Relaxed structures from a DFT study of the ligand transfer O* + SOCl2 → O-SOCl* + Cl*, which hands Cl to a top Hf atom (originally bonded to 5 O) on bare amorphous HfO2

They can include metastable forms and reference structures, such as a clean host or a free molecule. Learned potentials proposed many of the starting structures, and made any amorphous part.

A slab (Cl2H6Hf28O60S), relaxed in r2SCAN+rVV10 with the first 49 atoms held:
97
Lattice="11.0452 0 0 -0.3012 10.8186 0 0 0 27.5" pbc="T T F"
H 3.936 6.808 6
O 4.147 7.473 6.655
H 0.503 1.544 7.021
H 2.618 3.776 7.005
O 1.034 0.885 7.479
O 1.971 3.436 7.627
H 6.892 8.544 7.691
O 1.544 9.102 7.869
O 9.528 8.735 8.066
Hf 3.057 7.979 8.209
H 4.377 10.627 8.22
O 2.018 6.307 8.3
O 4.565 9.685 8.312
O 6.901 8.257 8.61
Hf -0.088 9.996 8.559
O 10.165 4.413 8.75
Hf 2.333 1.742 8.914
O 4.261 1.958 8.916
Hf 1.026 4.792 8.981
H 6.879 6.044 8.958
O 9.872 0.572 9.287
O 6.962 5.309 9.578
O 7.571 2.533 9.751
Hf 8.725 8.243 9.782
O 1.72 0.124 9.932
Hf 5.617 9.168 10.042
O 1.548 3.061 10.13
Hf 8.717 4.309 10.109
O 3.958 7.954 10.117
Hf 5.618 2.347 10.356
O 9.403 6.454 10.389
O 10.53 9.066 10.431
O 5.564 0.263 10.567
Hf 8.797 1.012 10.78
O 7.66 9.826 10.836
O 0.983 5.385 10.872
O 5.046 4.194 10.951
O 6.887 7.56 10.973
O 9.74 2.813 11.215
Hf 6.206 5.764 11.69
O 1.466 8.172 11.661
Hf 0.733 10.249 11.7
Hf -0.152 6.857 11.828
Hf 0.517 3.438 11.92
O 7.726 4.499 11.956
O 4.279 2.079 12.061
O 6.846 1.814 12.203
Hf 3.387 7.977 12.179
O 5.192 9.052 12.168
O 9.98 0.187 12.252
O 1.023 1.504 12.361
O 4.221 6.099 12.381
O 2.837 10.147 12.389
Hf 5.078 0.259 12.611
O 10.296 5.05 12.604
Hf 7.386 8.702 12.747
Hf 4.042 3.931 12.78
O 9.416 8.107 12.787
O 2.091 4.032 13.127
O 6.785 6.847 13.442
O 6.692 10.473 13.485
Hf 7.467 3.112 13.62
O 0.472 9.957 13.758
O 5.735 4.245 13.856
O 0.409 6.856 13.946
Hf 10.793 1.066 13.993
O 8.85 1.754 14.246
O -0.046 3.171 14.151
O 2.965 8.114 14.266
O 4.392 0.119 14.463
Hf 10.277 5.179 14.594
O 8.304 4.745 14.738
O 3.834 2.753 14.758
Hf 10.173 8.623 14.754
O 7.95 8.764 14.831
Hf 1.868 3.344 15.017
Hf 2.249 10.097 14.956
Hf 7.877 0.175 15.123
O 1.521 1.299 15.139
O 6.555 1.871 15.201
O 3.277 5.202 15.188
Hf 7.484 6.681 15.319
O 9.585 10.552 15.368
Hf 1.945 6.849 15.478
O 9.501 6.842 15.628
O 0.838 4.965 15.827
O 5.454 8.305 15.819
Hf 4.935 4.385 15.857
O 0.916 8.612 15.871
Hf 4.709 1.276 16.113
O 6.251 5.69 16.435
O 6.048 10.534 16.677
O 3.077 10.727 16.678
S 5.529 9.082 17.048
O 4.655 2.97 17.173
Cl 2.932 6.985 17.676
Cl 7.449 8.321 17.872

A slab (Cl2H6Hf28O60S), relaxed in r2SCAN+rVV10 with the first 49 atoms held:
97
Lattice="11.0452 0 0 -0.3012 10.8186 0 0 0 27.5" pbc="T T F"
H 3.936 6.808 6
O 4.147 7.473 6.655
H 0.503 1.544 7.021
H 2.618 3.776 7.005
O 1.034 0.885 7.479
O 1.971 3.436 7.627
H 6.892 8.544 7.691
O 1.544 9.102 7.869
O 9.528 8.735 8.066
Hf 3.057 7.979 8.209
H 4.377 10.627 8.22
O 2.018 6.307 8.3
O 4.565 9.685 8.312
O 6.901 8.257 8.61
Hf -0.088 9.996 8.559
O 10.165 4.413 8.75
Hf 2.333 1.742 8.914
O 4.261 1.958 8.916
Hf 1.026 4.792 8.981
H 6.879 6.044 8.958
O 9.872 0.572 9.287
O 6.962 5.309 9.578
O 7.571 2.533 9.751
Hf 8.725 8.243 9.782
O 1.72 0.124 9.932
Hf 5.617 9.168 10.042
O 1.548 3.061 10.13
Hf 8.717 4.309 10.109
O 3.958 7.954 10.117
Hf 5.618 2.347 10.356
O 9.403 6.454 10.389
O 10.53 9.066 10.431
O 5.564 0.263 10.567
Hf 8.797 1.012 10.78
O 7.66 9.826 10.836
O 0.983 5.385 10.872
O 5.046 4.194 10.951
O 6.887 7.56 10.973
O 9.74 2.813 11.215
Hf 6.206 5.764 11.69
O 1.466 8.172 11.661
Hf 0.733 10.249 11.7
Hf -0.152 6.857 11.828
Hf 0.517 3.438 11.92
O 7.726 4.499 11.956
O 4.279 2.079 12.061
O 6.846 1.814 12.203
Hf 3.387 7.977 12.179
O 5.192 9.052 12.168
O 9.947 0.19 12.288
O 4.157 6.132 12.327
O 0.994 1.498 12.377
O 2.814 10.186 12.534
Hf 5.126 0.289 12.637
O 10.308 5.054 12.609
Hf 3.993 3.959 12.739
O 9.42 8.088 12.843
Hf 7.382 8.722 12.752
O 2.021 4.135 13.162
O 6.762 6.892 13.415
Hf 7.437 3.107 13.637
O 5.746 4.429 13.638
O 6.669 10.447 13.58
O 0.469 9.932 13.745
O 0.491 6.831 13.938
Hf 10.751 1.047 14.029
O -0.063 3.133 14.193
O 3.06 8.116 14.259
O 8.751 1.664 14.405
O 4.439 0.254 14.516
O 3.794 2.895 14.551
Hf 10.36 5.142 14.598
O 8.375 4.706 14.695
Hf 10.245 8.567 14.797
Hf 2.29 10.136 14.833
O 7.916 8.669 14.942
Hf 1.923 3.315 15.034
O 1.554 1.26 15.116
O 6.288 2.479 15.193
Hf 7.552 6.527 15.207
Hf 7.649 10.778 15.272
O 3.381 5.253 15.368
Hf 2.034 6.816 15.403
O 9.677 10.451 15.433
O 9.558 6.783 15.643
Hf 5.067 4.186 15.769
O 0.906 4.97 15.84
O 1.004 8.586 15.839
Hf 4.944 1.117 16.265
O 6.239 5.72 16.345
O 6.625 0.165 16.683
O 3.118 10.579 16.692
O 4.477 2.865 17.119
Cl 3.063 7.292 17.697
O 1.199 9.828 18.404
S 2.598 9.571 18.535
Cl 2.772 8.941 20.592

A slab (Cl2H6Hf28O60S), relaxed in r2SCAN+rVV10 with the first 49 atoms held:
97
Lattice="11.0452 0 0 -0.3012 10.8186 0 0 0 27.5" pbc="T T F"
H 3.936 6.808 6
O 4.147 7.473 6.655
H 0.503 1.544 7.021
H 2.618 3.776 7.005
O 1.034 0.885 7.479
O 1.971 3.436 7.627
H 6.892 8.544 7.691
O 1.544 9.102 7.869
O 9.528 8.735 8.066
Hf 3.057 7.979 8.209
H 4.377 10.627 8.22
O 2.018 6.307 8.3
O 4.565 9.685 8.312
O 6.901 8.257 8.61
Hf -0.088 9.996 8.559
O 10.165 4.413 8.75
Hf 2.333 1.742 8.914
O 4.261 1.958 8.916
Hf 1.026 4.792 8.981
H 6.879 6.044 8.958
O 9.872 0.572 9.287
O 6.962 5.309 9.578
O 7.571 2.533 9.751
Hf 8.725 8.243 9.782
O 1.72 0.124 9.932
Hf 5.617 9.168 10.042
O 1.548 3.061 10.13
Hf 8.717 4.309 10.109
O 3.958 7.954 10.117
Hf 5.618 2.347 10.356
O 9.403 6.454 10.389
O 10.53 9.066 10.431
O 5.564 0.263 10.567
Hf 8.797 1.012 10.78
O 7.66 9.826 10.836
O 0.983 5.385 10.872
O 5.046 4.194 10.951
O 6.887 7.56 10.973
O 9.74 2.813 11.215
Hf 6.206 5.764 11.69
O 1.466 8.172 11.661
Hf 0.733 10.249 11.7
Hf -0.152 6.857 11.828
Hf 0.517 3.438 11.92
O 7.726 4.499 11.956
O 4.279 2.079 12.061
O 6.846 1.814 12.203
Hf 3.387 7.977 12.179
O 5.192 9.052 12.168
O 9.96 0.185 12.29
O 4.15 6.129 12.336
O 1.006 1.501 12.383
O 2.827 10.182 12.505
Hf 5.113 0.285 12.634
O 10.28 5.048 12.59
Hf 3.965 3.959 12.71
O 9.437 8.09 12.825
Hf 7.379 8.722 12.756
O 1.993 4.193 13.177
O 6.767 6.894 13.454
O 5.708 4.41 13.631
O 6.651 10.448 13.582
Hf 7.401 3.1 13.652
O 0.483 9.913 13.776
O 0.489 6.806 13.892
Hf 10.755 1.041 14.033
O -0.083 3.128 14.174
O 3.048 8.114 14.262
O 8.755 1.674 14.403
O 4.428 0.29 14.515
O 3.736 2.932 14.516
Hf 10.28 5.112 14.571
O 8.308 4.71 14.748
Hf 10.223 8.579 14.783
O 7.962 8.706 14.871
Hf 2.322 10.163 14.891
Hf 1.88 3.337 15.044
O 1.539 1.276 15.131
O 6.257 2.418 15.18
Hf 7.52 6.578 15.289
Hf 1.947 6.789 15.291
Hf 7.648 10.793 15.265
O 9.682 10.459 15.45
O 3.297 5.226 15.559
O 9.543 6.783 15.586
Hf 5.003 4.085 15.759
O 0.81 4.972 15.829
O 0.991 8.443 15.922
Hf 4.922 0.998 16.342
O 6.153 5.629 16.343
O 6.649 0.096 16.705
O 3.104 10.548 16.674
O 4.461 2.78 17.131
O 7.376 7.666 17.338
Cl 4.556 8.166 17.502
S 6.263 7.175 18.184
Cl 6.538 8.309 19.901

A slab (Cl2H6Hf28O60S), relaxed in r2SCAN+rVV10 with the first 49 atoms held:
97
Lattice="11.0452 0 0 -0.3012 10.8186 0 0 0 27.5" pbc="T T F"
H 3.936 6.808 6
O 4.147 7.473 6.655
H 0.503 1.544 7.021
H 2.618 3.776 7.005
O 1.034 0.885 7.479
O 1.971 3.436 7.627
H 6.892 8.544 7.691
O 1.544 9.102 7.869
O 9.528 8.735 8.066
Hf 3.057 7.979 8.209
H 4.377 10.627 8.22
O 2.018 6.307 8.3
O 4.565 9.685 8.312
O 6.901 8.257 8.61
Hf -0.088 9.996 8.559
O 10.165 4.413 8.75
Hf 2.333 1.742 8.914
O 4.261 1.958 8.916
Hf 1.026 4.792 8.981
H 6.879 6.044 8.958
O 9.872 0.572 9.287
O 6.962 5.309 9.578
O 7.571 2.533 9.751
Hf 8.725 8.243 9.782
O 1.72 0.124 9.932
Hf 5.617 9.168 10.042
O 1.548 3.061 10.13
Hf 8.717 4.309 10.109
O 3.958 7.954 10.117
Hf 5.618 2.347 10.356
O 9.403 6.454 10.389
O 10.53 9.066 10.431
O 5.564 0.263 10.567
Hf 8.797 1.012 10.78
O 7.66 9.826 10.836
O 0.983 5.385 10.872
O 5.046 4.194 10.951
O 6.887 7.56 10.973
O 9.74 2.813 11.215
Hf 6.206 5.764 11.69
O 1.466 8.172 11.661
Hf 0.733 10.249 11.7
Hf -0.152 6.857 11.828
Hf 0.517 3.438 11.92
O 7.726 4.499 11.956
O 4.279 2.079 12.061
O 6.846 1.814 12.203
Hf 3.387 7.977 12.179
O 5.192 9.052 12.168
O 9.913 0.171 12.293
O 0.956 1.478 12.339
O 4.163 6.132 12.312
O 10.329 5.043 12.621
O 2.802 10.206 12.566
Hf 5.147 0.296 12.669
Hf 7.394 8.723 12.743
Hf 4 3.96 12.786
O 9.41 8.071 12.834
O 2.039 4.035 13.171
O 6.775 6.9 13.412
Hf 7.509 3.147 13.59
O 5.783 4.433 13.633
O 6.673 10.445 13.589
O 0.449 9.893 13.682
O 0.487 6.868 13.939
Hf 10.74 1.038 14.001
O -0.055 3.109 14.243
O 3.074 8.125 14.229
O 8.752 1.655 14.381
O 4.454 0.17 14.609
Hf 10.427 5.162 14.61
O 3.836 2.844 14.68
O 8.422 4.73 14.683
Hf 2.26 10.085 14.685
Hf 10.288 8.548 14.797
O 7.958 8.674 14.937
O 1.588 1.151 14.981
Hf 1.913 3.206 15.124
O 6.366 2.575 15.167
O 3.496 5.323 15.156
Hf 7.619 6.558 15.191
Hf 7.698 10.765 15.263
O 9.723 10.456 15.429
Hf 2.133 6.795 15.473
O 9.613 6.791 15.677
Hf 5.126 4.341 15.761
O 1.003 5.008 15.784
O 1.059 8.688 15.794
Hf 5.108 1.365 16.161
O 6.304 5.829 16.36
O 6.679 0.272 16.645
O 3.281 0.099 16.873
O 4.735 3.017 17.168
Cl 1.565 2.623 17.613
Cl 3.003 7.212 17.652
S 2.328 0.271 18.052
O 3.052 0.477 19.269

A slab (Cl2H6Hf28O60S), relaxed in r2SCAN+rVV10 with the first 49 atoms held:
97
Lattice="11.0452 0 0 -0.3012 10.8186 0 0 0 27.5" pbc="T T F"
H 3.936 6.808 6
O 4.147 7.473 6.655
H 0.503 1.544 7.021
H 2.618 3.776 7.005
O 1.034 0.885 7.479
O 1.971 3.436 7.627
H 6.892 8.544 7.691
O 1.544 9.102 7.869
O 9.528 8.735 8.066
Hf 3.057 7.979 8.209
H 4.377 10.627 8.22
O 2.018 6.307 8.3
O 4.565 9.685 8.312
O 6.901 8.257 8.61
Hf -0.088 9.996 8.559
O 10.165 4.413 8.75
Hf 2.333 1.742 8.914
O 4.261 1.958 8.916
Hf 1.026 4.792 8.981
H 6.879 6.044 8.958
O 9.872 0.572 9.287
O 6.962 5.309 9.578
O 7.571 2.533 9.751
Hf 8.725 8.243 9.782
O 1.72 0.124 9.932
Hf 5.617 9.168 10.042
O 1.548 3.061 10.13
Hf 8.717 4.309 10.109
O 3.958 7.954 10.117
Hf 5.618 2.347 10.356
O 9.403 6.454 10.389
O 10.53 9.066 10.431
O 5.564 0.263 10.567
Hf 8.797 1.012 10.78
O 7.66 9.826 10.836
O 0.983 5.385 10.872
O 5.046 4.194 10.951
O 6.887 7.56 10.973
O 9.74 2.813 11.215
Hf 6.206 5.764 11.69
O 1.466 8.172 11.661
Hf 0.733 10.249 11.7
Hf -0.152 6.857 11.828
Hf 0.517 3.438 11.92
O 7.726 4.499 11.956
O 4.279 2.079 12.061
O 6.846 1.814 12.203
Hf 3.387 7.977 12.179
O 5.192 9.052 12.168
O 9.941 0.184 12.289
O 4.166 6.144 12.301
O 0.989 1.486 12.367
O 10.324 5.051 12.622
O 2.815 10.206 12.579
Hf 5.138 0.304 12.674
Hf 3.988 3.977 12.742
Hf 7.39 8.718 12.745
O 9.424 8.081 12.837
O 2.016 4.083 13.147
O 6.776 6.893 13.414
Hf 7.458 3.134 13.625
O 5.772 4.434 13.611
O 6.676 10.441 13.578
O 0.467 9.917 13.707
Hf 10.754 1.048 14.021
O 0.493 6.844 13.953
O -0.049 3.117 14.21
O 3.071 8.132 14.246
O 8.746 1.664 14.391
O 3.827 2.868 14.513
O 4.469 0.223 14.618
Hf 10.416 5.145 14.613
O 8.416 4.713 14.682
Hf 2.272 10.08 14.717
Hf 10.28 8.544 14.8
O 7.951 8.66 14.939
Hf 1.96 3.254 15.026
O 1.577 1.219 15.085
O 3.447 5.308 15.068
Hf 7.599 6.536 15.198
O 6.304 2.578 15.251
Hf 7.699 10.761 15.254
O 9.721 10.449 15.422
Hf 2.11 6.787 15.464
Hf 5.061 4.302 15.712
O 9.6 6.776 15.672
O 0.994 4.943 15.82
O 1.045 8.654 15.808
Hf 5.046 1.268 16.286
O 6.27 5.773 16.336
O 6.716 0.273 16.648
O 3.037 10.598 16.743
O 4.356 3.009 17.02
Cl 3.006 7.066 17.656
S 2.45 10.507 18.191
O 1.707 0.665 18.346
Cl 4.654 0.636 18.994
